Relaxed structures: Fm-3m TiC(100) on Pm-3m BaSnO3(100)

9 cells of TiC(100) on 5 of BaSnO3(100), with [01-1] along [012]; the film is strained by +0.5% and +0.5% in the plane and +0.0% along its normal. The learned potential PET-MAD placed the film on the substrate, for up to three pairs of terminations. DFT then relaxed up to 6 Å on each side of the interface, with the rest of the substrate held and the rest of the film rigid, and the same atoms of each slab alone.

The interface (25 Ba, 54 C, 75 O, 25 Sn and 54 Ti atoms), relaxed in r2SCAN+rVV10:
233
Lattice="4.1233 8.2465 0 -8.2465 4.1233 0 0 0 44.8" pbc="T T F"
O -2.065 2.06 6.551
O -6.188 6.183 6.551
O -2.065 6.183 6.551
O 2.059 6.183 6.551
O -2.065 10.307 6.551
Ba -8.245 4.122 6.675
Ba -4.122 4.122 6.675
Ba 0.001 4.122 6.675
Ba -4.122 8.245 6.675
Ba 0.001 8.245 6.675
Sn -2.063 2.059 8.59
O 0 2.06 8.611
O -6.184 4.122 8.611
O -2.061 4.122 8.611
Sn -6.186 6.183 8.59
O -4.123 6.183 8.611
Sn -2.063 6.183 8.59
O 0 6.183 8.611
Sn 2.061 6.183 8.59
O -6.184 8.245 8.611
O -2.061 8.245 8.611
O 2.062 8.245 8.611
O -4.123 10.307 8.611
Sn -2.063 10.306 8.59
O 0 10.307 8.611
O -2.063 2.062 10.661
Ba -4.126 4.12 10.69
Ba -0.003 4.12 10.69
O -6.186 6.185 10.661
O -2.063 6.185 10.661
O 2.061 6.185 10.661
Ba -4.126 8.244 10.69
Ba -0.002 8.244 10.69
Ba 4.121 8.244 10.69
O -2.063 10.309 10.661
O -4.123 2.062 12.724
Sn -2.062 2.062 12.724
O 0 2.062 12.724
O -6.185 4.123 12.724
O -2.062 4.123 12.724
O 2.062 4.123 12.724
Sn -6.185 6.185 12.724
O -4.123 6.185 12.724
Sn -2.062 6.185 12.724
O 0 6.185 12.724
Sn 2.062 6.185 12.724
O -2.062 8.247 12.724
O 2.062 8.246 12.724
O -4.123 10.308 12.724
Sn -2.062 10.308 12.724
Ba 0 0 14.785
O -2.062 2.062 14.785
Ba -4.123 4.123 14.785
Ba 0 4.123 14.785
O -6.185 6.185 14.785
O -2.062 6.185 14.785
O 2.062 6.185 14.785
Ba -4.123 8.246 14.785
Ba 0 8.246 14.785
O -2.062 10.308 14.785
O -4.123 2.062 16.847
Sn -2.062 2.062 16.847
O 0 2.062 16.847
O -6.185 4.123 16.847
O -2.062 4.123 16.847
O 2.062 4.123 16.847
Sn -6.185 6.185 16.847
O -4.123 6.185 16.847
Sn -2.062 6.185 16.847
O 0 6.185 16.847
Sn 2.062 6.185 16.847
O -2.062 8.247 16.847
O 2.062 8.246 16.847
O -4.123 10.308 16.847
Sn -2.062 10.308 16.847
Ba 0 0 18.909
O -2.062 2.062 18.909
Ba -4.123 4.123 18.909
Ba 0 4.123 18.909
O -6.185 6.185 18.909
O -2.062 6.185 18.909
O 2.062 6.185 18.909
Ba -4.123 8.246 18.909
Ba 0 8.246 18.909
O -2.062 10.308 18.909
O 0.031 2.047 20.899
O -6.152 4.151 20.903
O -0.037 6.165 20.878
O 2.05 8.21 20.905
Sn -2.017 2.02 20.968
O -4.089 2.075 20.983
O -2.042 4.098 21.045
O 2.038 4.118 21.004
Sn -6.176 6.195 20.972
O -4.118 6.227 20.962
Sn -2.075 6.194 20.975
Sn 2.016 6.16 20.97
O -2.095 8.282 20.978
O -4.155 10.307 21.008
Sn -2.058 10.351 20.979
Ba -0.052 8.24 22.755
O -1.667 1.79 23.02
Ba -3.996 4.236 22.999
O -2.126 10.584 23.027
Ba -4.024 12.259 23.02
Ba -0.112 3.963 23.139
O -6.145 6.167 23.081
O -2.053 6.199 23.068
O 1.836 6.157 23.071
Ba -4.236 8.406 23.085
O -3.857 2.031 24.219
O -2.125 8.594 24.618
Sn -2.036 1.45 25.04
Sn -2.063 6.704 25.125
Sn -1.461 10.43 25.069
O 1.865 4.085 25.225
Sn 1.536 6.111 25.153
Sn -6.072 6.168 25.154
O -4.037 6.608 25.204
O 0.167 1.496 25.28
O -5.459 4.201 25.266
O -0.474 5.548 25.263
O 0.832 8.029 25.262
O 3.385 6.833 25.376
O -2.103 3.352 25.567
C -0.348 10.294 27.316
Ti 0.33 1.415 27.437
Ti -2.344 2.907 27.398
C -5.839 6.18 27.409
C 1.169 6.161 27.448
Ti 3.281 6.84 27.354
C -1.666 7.508 27.371
Ti 0.425 8.257 27.408
C 2.443 9.029 27.379
Ti -5.159 4.108 27.453
Ti 1.782 4.121 27.501
C -3.036 4.883 27.526
Ti -0.92 5.464 27.513
Ti -3.749 6.851 27.513
C -4.366 8.92 27.52
C -3.013 11.64 27.504
C -0.228 3.468 27.572
Ti -2.374 9.56 27.617
C 0.382 1.369 29.607
C -2.376 2.765 29.632
Ti -0.292 3.438 29.637
C -5.109 4.12 29.601
C 1.791 4.12 29.631
Ti -3.056 4.805 29.627
C -0.954 5.509 29.622
Ti -5.809 6.175 29.639
Ti 1.122 6.203 29.602
C -3.741 6.863 29.624
C 3.151 6.892 29.622
Ti -1.644 7.53 29.644
C 0.406 8.252 29.558
Ti -4.428 8.916 29.643
Ti 2.45 8.95 29.581
C -2.337 9.6 29.634
Ti -0.284 10.31 29.639
Ti -3.059 11.695 29.63
Ti 0.388 1.376 31.78
Ti -2.352 2.744 31.773
C -0.29 3.436 31.786
Ti -5.112 4.122 31.782
Ti 1.766 4.124 31.78
C -3.041 4.814 31.786
Ti -0.971 5.498 31.776
C -5.794 6.177 31.767
C 1.091 6.189 31.772
Ti -3.728 6.862 31.78
Ti 3.141 6.874 31.767
C -1.661 7.552 31.763
Ti 0.406 8.244 31.781
C -4.41 8.934 31.788
C 2.452 8.938 31.767
Ti -2.355 9.616 31.785
C -0.294 10.303 31.758
C -3.039 11.678 31.779
C 0.396 1.371 33.94
C -2.353 2.746 33.94
Ti -0.292 3.435 33.933
C -5.102 4.12 33.94
C 1.77 4.12 33.94
Ti -3.041 4.809 33.933
C -0.979 5.494 33.94
Ti -5.79 6.184 33.933
Ti 1.083 6.184 33.933
C -3.728 6.869 33.94
C 3.144 6.869 33.94
Ti -1.666 7.558 33.933
C 0.396 8.243 33.94
Ti -4.415 8.933 33.933
Ti 2.457 8.933 33.933
C -2.353 9.618 33.94
Ti -0.292 10.307 33.933
Ti -3.041 11.682 33.933
Ti 0.395 1.374 36.074
Ti -2.354 2.748 36.074
C -0.293 3.434 36.089
Ti -5.103 4.122 36.074
Ti 1.77 4.122 36.074
C -3.042 4.808 36.089
Ti -0.979 5.497 36.074
C -5.791 6.182 36.089
C 1.081 6.182 36.089
Ti -3.728 6.871 36.074
Ti 3.144 6.871 36.074
C -1.668 7.557 36.089
Ti 0.395 8.246 36.074
C -4.417 8.931 36.089
C 2.456 8.931 36.089
Ti -2.354 9.62 36.074
C -0.293 10.306 36.089
C -3.042 11.68 36.089
Ti -0.292 3.435 38.158
Ti -3.041 4.809 38.158
Ti -5.79 6.184 38.158
Ti 1.082 6.184 38.158
Ti -1.667 7.558 38.158
Ti -4.415 8.932 38.158
Ti 2.457 8.932 38.158
Ti -0.292 10.307 38.158
Ti -3.041 11.681 38.158
C 0.395 1.373 38.256
C -2.354 2.747 38.256
C -5.103 4.122 38.256
C 1.77 4.122 38.256
C -0.979 5.496 38.256
C -3.728 6.871 38.256
C 3.144 6.871 38.256
C 0.395 8.245 38.256
C -2.354 9.62 38.256

The strained slab of Fm-3m TiC(100) alone (54 C and 54 Ti atoms), relaxed in r2SCAN+rVV10:
108
Lattice="4.1233 8.2465 0 -8.2465 4.1233 0 0 0 24" pbc="T T F"
C -0.286 3.426 6.596
C -3.035 4.801 6.596
C -5.784 6.175 6.596
C 1.089 6.175 6.596
C -1.66 7.55 6.596
C -4.409 8.924 6.596
C 2.463 8.924 6.596
C -0.286 10.298 6.596
C -3.035 11.673 6.596
Ti 0.402 1.365 6.685
Ti -2.347 2.739 6.685
Ti -5.096 4.114 6.685
Ti 1.776 4.114 6.685
Ti -0.973 5.488 6.685
Ti -3.721 6.863 6.685
Ti 3.151 6.863 6.685
Ti 0.402 8.237 6.685
Ti -2.347 9.611 6.685
C 0.402 1.365 8.759
C -2.347 2.739 8.759
Ti -0.285 3.426 8.777
C -5.096 4.114 8.759
C 1.776 4.114 8.759
Ti -3.034 4.801 8.777
C -0.973 5.488 8.759
Ti -5.783 6.175 8.777
Ti 1.089 6.175 8.777
C -3.722 6.862 8.759
C 3.151 6.862 8.759
Ti -1.66 7.55 8.777
C 0.402 8.237 8.759
Ti -4.409 8.924 8.777
Ti 2.463 8.924 8.777
C -2.347 9.611 8.759
Ti -0.285 10.299 8.777
Ti -3.034 11.673 8.777
Ti 0.402 1.364 10.925
Ti -2.347 2.739 10.925
C -0.285 3.426 10.915
Ti -5.096 4.113 10.925
Ti 1.776 4.113 10.925
C -3.034 4.8 10.915
Ti -0.972 5.488 10.925
C -5.783 6.175 10.915
C 1.089 6.175 10.915
Ti -3.721 6.862 10.925
Ti 3.151 6.862 10.925
C -1.66 7.549 10.915
Ti 0.402 8.236 10.925
C -4.409 8.924 10.915
C 2.463 8.924 10.915
Ti -2.347 9.611 10.925
C -0.285 10.298 10.915
C -3.034 11.672 10.915
C 0.402 1.363 13.084
C -2.346 2.737 13.084
Ti -0.285 3.427 13.077
C -5.095 4.112 13.084
C 1.777 4.112 13.084
Ti -3.034 4.801 13.077
C -0.972 5.486 13.084
Ti -5.783 6.176 13.077
Ti 1.089 6.176 13.077
C -3.721 6.86 13.084
C 3.151 6.86 13.084
Ti -1.66 7.55 13.077
C 0.402 8.235 13.084
Ti -4.409 8.924 13.077
Ti 2.464 8.924 13.077
C -2.346 9.609 13.084
Ti -0.285 10.299 13.077
Ti -3.034 11.673 13.077
Ti 0.402 1.365 15.218
Ti -2.347 2.74 15.218
C -0.287 3.425 15.233
Ti -5.096 4.114 15.218
Ti 1.776 4.114 15.218
C -3.035 4.8 15.233
Ti -0.972 5.488 15.218
C -5.784 6.174 15.233
C 1.088 6.174 15.233
Ti -3.721 6.863 15.218
Ti 3.151 6.863 15.218
C -1.661 7.548 15.233
Ti 0.402 8.237 15.218
C -4.41 8.923 15.233
C 2.462 8.923 15.233
Ti -2.347 9.612 15.218
C -0.287 10.297 15.233
C -3.035 11.672 15.233
Ti -0.285 3.426 17.302
Ti -3.034 4.801 17.302
Ti -5.783 6.175 17.302
Ti 1.089 6.175 17.302
Ti -1.66 7.55 17.302
Ti -4.409 8.924 17.302
Ti 2.463 8.924 17.302
Ti -0.285 10.298 17.302
Ti -3.034 11.673 17.302
C 0.402 1.365 17.4
C -2.347 2.739 17.4
C -5.096 4.113 17.4
C 1.776 4.113 17.4
C -0.973 5.488 17.4
C -3.721 6.862 17.4
C 3.151 6.862 17.4
C 0.402 8.237 17.4
C -2.347 9.611 17.4

The interface (25 Ba, 54 C, 75 O, 25 Sn and 54 Ti atoms), relaxed in r2SCAN+rVV10:
233
Lattice="4.1233 8.2465 0 -8.2465 4.1233 0 0 0 46.08" pbc="T T F"
Sn -2.063 2.06 6.898
O -0.001 2.059 6.879
O -6.182 4.122 6.879
O -2.059 4.122 6.879
Sn -6.187 6.184 6.898
O -4.124 6.182 6.879
Sn -2.063 6.184 6.898
O -0.001 6.182 6.879
Sn 2.06 6.184 6.898
O -6.182 8.245 6.879
O -2.059 8.245 6.879
O 2.064 8.245 6.879
O -4.124 10.306 6.879
Sn -2.063 10.307 6.898
O -0.001 10.306 6.879
O -2.062 2.061 8.924
Ba -4.125 4.12 8.87
Ba -0.002 4.12 8.87
O -6.185 6.184 8.924
O -2.062 6.184 8.924
O 2.062 6.184 8.924
Ba -4.125 8.243 8.87
Ba -0.002 8.243 8.87
Ba 4.122 8.243 8.87
O -2.062 10.307 8.924
O -4.123 2.061 10.98
Sn -2.061 2.06 10.986
O 0.001 2.061 10.98
O -6.183 4.122 10.981
O -2.059 4.122 10.981
Sn -6.184 6.183 10.986
O -4.123 6.184 10.98
Sn -2.061 6.183 10.986
O 0.001 6.184 10.98
Sn 2.062 6.183 10.986
O -6.183 8.245 10.981
O -2.059 8.245 10.981
O 2.064 8.245 10.981
O -4.122 10.308 10.98
Sn -2.061 10.306 10.986
Ba 0 0 13.04
O -2.062 2.062 13.04
Ba -4.123 4.123 13.04
Ba 0 4.123 13.04
O -6.185 6.185 13.04
O -2.062 6.185 13.04
O 2.062 6.185 13.04
Ba -4.123 8.246 13.04
Ba 0 8.246 13.04
O -2.062 10.308 13.04
O -4.123 2.062 15.102
Sn -2.062 2.062 15.102
O 0 2.062 15.102
O -6.185 4.123 15.102
O -2.062 4.123 15.102
O 2.062 4.123 15.102
Sn -6.185 6.185 15.102
O -4.123 6.185 15.102
Sn -2.062 6.185 15.102
O 0 6.185 15.102
Sn 2.062 6.185 15.102
O -2.062 8.247 15.102
O 2.062 8.246 15.102
O -4.123 10.308 15.102
Sn -2.062 10.308 15.102
Ba 0 0 17.164
O -2.062 2.062 17.164
Ba -4.123 4.123 17.164
Ba 0 4.123 17.164
O -6.185 6.185 17.164
O -2.062 6.185 17.164
O 2.062 6.185 17.164
Ba -4.123 8.246 17.164
Ba 0 8.246 17.164
O -2.062 10.308 17.164
O -4.123 2.062 19.225
Sn -2.062 2.062 19.225
O 0 2.062 19.225
O -6.185 4.123 19.225
O -2.062 4.123 19.225
O 2.062 4.123 19.225
Sn -6.185 6.185 19.225
O -4.123 6.185 19.225
Sn -2.062 6.185 19.225
O 0 6.185 19.225
Sn 2.062 6.185 19.225
O -2.062 8.247 19.225
O 2.062 8.246 19.225
O -4.123 10.308 19.225
Sn -2.062 10.308 19.225
O -2.006 2.082 21.284
Ba -4.107 4.107 21.265
Ba -0.018 4.14 21.267
O 2.083 6.128 21.285
O -6.182 6.181 21.269
O -2.124 6.164 21.286
Ba -0.001 8.247 21.28
Ba 4.106 8.229 21.266
Ba -4.107 8.264 21.266
O -2.082 10.37 21.286
O -4.128 2.089 23.244
O 0.002 6.163 23.242
O -2.089 8.245 23.24
O 2.084 8.251 23.247
O -2.065 4.125 23.329
Sn -6.188 6.184 23.285
O -4.122 10.31 23.329
Sn -2.06 2.063 23.355
O 0.049 2.08 23.449
Sn -2.067 6.186 23.358
Sn 2.062 6.183 23.355
Sn -2.063 10.313 23.358
O -6.206 4.176 23.468
O -4.181 6.164 23.47
O -6.166 8.192 23.452
Ba -4.111 4.021 25.347
Ba 0.004 4.212 25.342
Ba -0.009 8.243 25.271
Ba -4.034 8.26 25.341
Ba 4.025 8.253 25.348
O -2.105 2.003 25.36
O 2.004 6.215 25.357
O -2.023 6.259 25.36
O -1.987 10.259 25.364
O -6.271 6.202 26.105
Ti -6.282 6.199 27.947
C -0.132 1.367 28.365
C -5.588 4.109 28.363
C 1.246 4.164 28.362
C -4.2 6.903 28.361
C -0.107 8.257 28.373
C -2.874 2.785 28.46
C -1.47 5.486 28.469
Ti 0.595 6.19 28.535
C 2.662 6.902 28.468
Ti -2.177 7.552 28.529
Ti 1.964 8.965 28.527
C -2.884 9.621 28.461
Ti -0.818 10.331 28.519
Ti -0.811 3.447 28.567
Ti -3.529 4.824 28.574
Ti -4.921 8.966 28.565
Ti -3.545 11.684 28.575
Ti -0.072 1.4 30.601
Ti -2.866 2.754 30.625
C -0.779 3.436 30.601
Ti 1.278 4.099 30.601
Ti -5.617 4.173 30.601
C -3.562 4.836 30.603
Ti -1.476 5.517 30.628
C -6.292 6.199 30.633
C 0.581 6.204 30.6
Ti -4.269 6.876 30.601
Ti 2.633 6.893 30.628
C -2.164 7.57 30.598
Ti -0.109 8.262 30.619
C -4.932 8.931 30.6
C 1.947 8.951 30.598
Ti -2.851 9.627 30.625
C -0.799 10.315 30.595
C -3.532 11.713 30.604
C -0.111 1.386 32.755
C -2.859 2.765 32.755
Ti -0.796 3.45 32.769
C -5.605 4.135 32.755
C 1.264 4.139 32.755
Ti -3.545 4.823 32.77
C -1.483 5.509 32.756
Ti -6.294 6.199 32.763
Ti 0.581 6.193 32.762
C -4.23 6.888 32.755
C 2.642 6.887 32.756
Ti -2.177 7.571 32.762
C -0.109 8.26 32.752
Ti -4.918 8.947 32.769
Ti 1.958 8.95 32.762
C -2.86 9.634 32.755
Ti -0.798 10.328 32.761
Ti -3.545 11.697 32.77
Ti -0.109 1.389 34.917
Ti -2.858 2.764 34.917
C -0.796 3.449 34.924
Ti -5.607 4.138 34.917
Ti 1.265 4.138 34.917
C -3.545 4.823 34.924
Ti -1.484 5.513 34.917
C -6.294 6.197 34.924
C 0.578 6.197 34.924
Ti -4.232 6.887 34.917
Ti 2.64 6.887 34.917
C -2.17 7.572 34.924
Ti -0.109 8.261 34.917
C -4.919 8.946 34.924
C 1.953 8.946 34.924
Ti -2.858 9.636 34.917
C -0.796 10.321 34.924
C -3.545 11.695 34.924
C -0.11 1.388 37.074
C -2.859 2.762 37.074
Ti -0.796 3.451 37.059
C -5.608 4.137 37.074
C 1.264 4.137 37.074
Ti -3.545 4.825 37.059
C -1.485 5.511 37.074
Ti -6.294 6.2 37.059
Ti 0.578 6.2 37.059
C -4.234 6.885 37.074
C 2.638 6.885 37.074
Ti -2.171 7.574 37.059
C -0.11 8.26 37.074
Ti -4.92 8.949 37.059
Ti 1.953 8.949 37.059
C -2.859 9.634 37.074
Ti -0.796 10.323 37.059
Ti -3.545 11.697 37.059
Ti -0.109 1.389 39.143
Ti -2.858 2.763 39.143
Ti -5.607 4.138 39.143
Ti 1.265 4.138 39.143
Ti -1.484 5.512 39.143
Ti -4.233 6.887 39.143
Ti 2.639 6.887 39.143
Ti -0.109 8.261 39.143
Ti -2.858 9.635 39.143
C -0.796 3.45 39.24
C -3.545 4.825 39.24
C -6.294 6.199 39.24
C 0.578 6.199 39.24
C -2.171 7.574 39.24
C -4.92 8.948 39.24
C 1.952 8.948 39.24
C -0.796 10.322 39.24
C -3.545 11.697 39.24
